Relaxed structures: Hf2ZrTaFe8

The amount of Y in Hf2ZrTaFe8 was varied, by putting it in place of one Hf atom (next to 12 Fe, 3 Hf and 1 Ta) in cells of 36 and 24 atoms. In each cell the atoms and the lattice relaxed.

Hf2ZrTaFe8 (P3m1), spin-polarized, relaxed in PBEsol:
{"group": "P3m1", "cell": {"a": 4.83, "c": 7.898}, "sites": [["Fe", "1c", "2/3", "1/3", 0.061], ["Fe", "1c", "2/3", "1/3", 0.5607], ["Fe", "3d", 0.003, 0.5015, 0.8096], ["Fe", "3d", 0.3322, 0.1661, 0.3134], ["Hf", "1a", 0, 0, 0.9988], ["Hf", "1b", "1/3", "2/3", 0.1267], ["Ta", "1b", "1/3", "2/3", 0.4971], ["Zr", "1a", 0, 0, 0.6225]]}

Hf2ZrTaFe8 (P3m1), spin-polarized, relaxed in HSE06:
{"group": "P3m1", "cell": {"a": 5.041, "c": 8.244}, "sites": [["Fe", "1c", "2/3", "1/3", 0.0607], ["Fe", "1c", "2/3", "1/3", 0.5612], ["Fe", "3d", 0.0014, 0.5007, 0.81], ["Fe", "3d", 0.3327, 0.1663, 0.3123], ["Hf", "1a", 0, 0, 0.0007], ["Hf", "1b", "1/3", "2/3", 0.1271], ["Ta", "1b", "1/3", "2/3", 0.4997], ["Zr", "1a", 0, 0, 0.6195]]}

Y substituting for Hf (next to 12 Fe, 3 Hf and 1 Ta) in Hf2ZrTaFe8 (P3m1), 16.7% Y, spin-polarized, relaxed in r2SCAN:
{"group": "P31m", "cell": {"a": 8.629, "c": 8.12}, "sites": [["Fe", "3c", 0, 0.4985, 0.6871], ["Fe", "3c", 0, 0.6631, 0.9394], ["Fe", "3c", 0, 0.6656, 0.4399], ["Fe", "3c", 0, 0.8333, 0.1941], ["Fe", "6d", 0.1681, 0.6662, 0.1908], ["Fe", "6d", 0.1682, 0.3377, 0.6854], ["Hf", "2b", "1/3", "2/3", 0.8739], ["Hf", "3c", 0, 0.3355, 0.0005], ["Ta", "1a", 0, 0, 0.4945], ["Ta", "2b", "1/3", "2/3", 0.4987], ["Y", "1a", 0, 0, 0.8736], ["Zr", "3c", 0, 0.334, 0.3798]]}

Y substituting for Hf (next to 12 Fe, 3 Hf and 1 Ta) in Hf2ZrTaFe8 (P3m1), 16.7% Y, spin-polarized, relaxed in PBEsol:
{"group": "P31m", "cell": {"a": 8.398, "c": 7.924}, "sites": [["Fe", "3c", 0, 0.4984, 0.6863], ["Fe", "3c", 0, 0.661, 0.9394], ["Fe", "3c", 0, 0.6655, 0.4395], ["Fe", "3c", 0, 0.8335, 0.1951], ["Fe", "6d", 0.1684, 0.6665, 0.1906], ["Fe", "6d", 0.1688, 0.3381, 0.684], ["Hf", "2b", "1/3", "2/3", 0.8737], ["Hf", "3c", 0, 0.3343, 0.0022], ["Ta", "1a", 0, 0, 0.4996], ["Ta", "2b", "1/3", "2/3", 0.5017], ["Y", "1a", 0, 0, 0.8739], ["Zr", "3c", 0, 0.3339, 0.3776]]}

Y substituting for Hf (next to 12 Fe, 3 Hf and 1 Ta) in Hf2ZrTaFe8 (P3m1), 25% Y, spin-polarized, relaxed in r2SCAN:
24
Lattice="4.9911 0 0 -2.4956 4.3224 0 0 0 16.2753" pbc="T T T"
Fe 2.496 1.441 0.485
Y 0 2.882 1.033
Fe 1.243 0.718 2.604
Fe 3.748 0.718 2.604
Fe 2.496 2.887 2.604
Ta 0 2.882 4.148
Fe 2.496 1.441 4.599
Zr 0 0 5.085
Fe -1.238 2.167 6.61
Fe 1.238 2.167 6.61
Fe 0 4.311 6.61
Hf 0 0 8.154
Fe 2.496 1.441 8.634
Hf 0 2.882 9.155
Fe 1.24 0.716 10.662
Fe 3.751 0.716 10.662
Fe 2.496 2.891 10.662
Ta 0 2.882 12.186
Fe 2.496 1.441 12.656
Zr 0 0 13.147
Fe -1.243 2.164 14.666
Fe 1.243 2.164 14.666
Fe 0 4.317 14.666
Hf 0 0 16.228

Y substituting for Hf (next to 12 Fe, 3 Hf and 1 Ta) in Hf2ZrTaFe8 (P3m1), 25% Y, spin-polarized, relaxed in PBEsol:
24
Lattice="4.855 0 0 -2.4275 4.2046 0 0 0 15.8837" pbc="T T T"
Fe 2.428 1.402 0.47
Y 0 2.803 1.001
Fe 1.207 0.697 2.553
Fe 3.648 0.697 2.553
Fe 2.428 2.81 2.553
Ta 0 2.803 4.012
Fe 2.428 1.402 4.49
Zr 0 0 4.979
Fe -1.202 2.109 6.449
Fe 1.202 2.109 6.449
Fe 0 4.191 6.449
Hf 0 0 7.943
Fe 2.428 1.402 8.427
Hf 0 2.803 8.945
Fe 1.209 0.698 10.413
Fe 3.646 0.698 10.413
Fe 2.428 2.809 10.413
Ta 0 2.803 11.872
Fe 2.428 1.402 12.352
Zr 0 0 12.848
Fe -1.209 2.105 14.311
Fe 1.209 2.105 14.311
Fe 0 4.199 14.311
Hf 0 0 15.831

Y substituting for Hf (next to 12 Fe, 3 Hf and 1 Ta) in Hf2ZrTaFe8 (P3m1), 25% Y, spin-polarized, relaxed in HSE06:
24
Lattice="5.0752 0 0 -2.5376 4.3952 0 0 0 16.5504" pbc="T T T"
Fe 2.538 1.465 0.494
Y 0 2.93 1.051
Fe 1.271 0.734 2.639
Fe 3.804 0.734 2.639
Fe 2.538 2.927 2.639
Ta 0 2.93 4.219
Fe 2.538 1.465 4.681
Zr 0 0 5.167
Fe -1.266 2.199 6.724
Fe 1.266 2.199 6.724
Fe 0 4.392 6.724
Hf 0 0 8.29
Fe 2.538 1.465 8.783
Hf 0 2.93 9.318
Fe 1.266 0.731 10.844
Fe 3.809 0.731 10.844
Fe 2.538 2.933 10.844
Ta 0 2.93 12.391
Fe 2.538 1.465 12.875
Zr 0 0 13.361
Fe 2.538 0 14.919
Fe -1.269 2.198 14.919
Fe 1.269 2.198 14.919
Hf 0 0 16.499
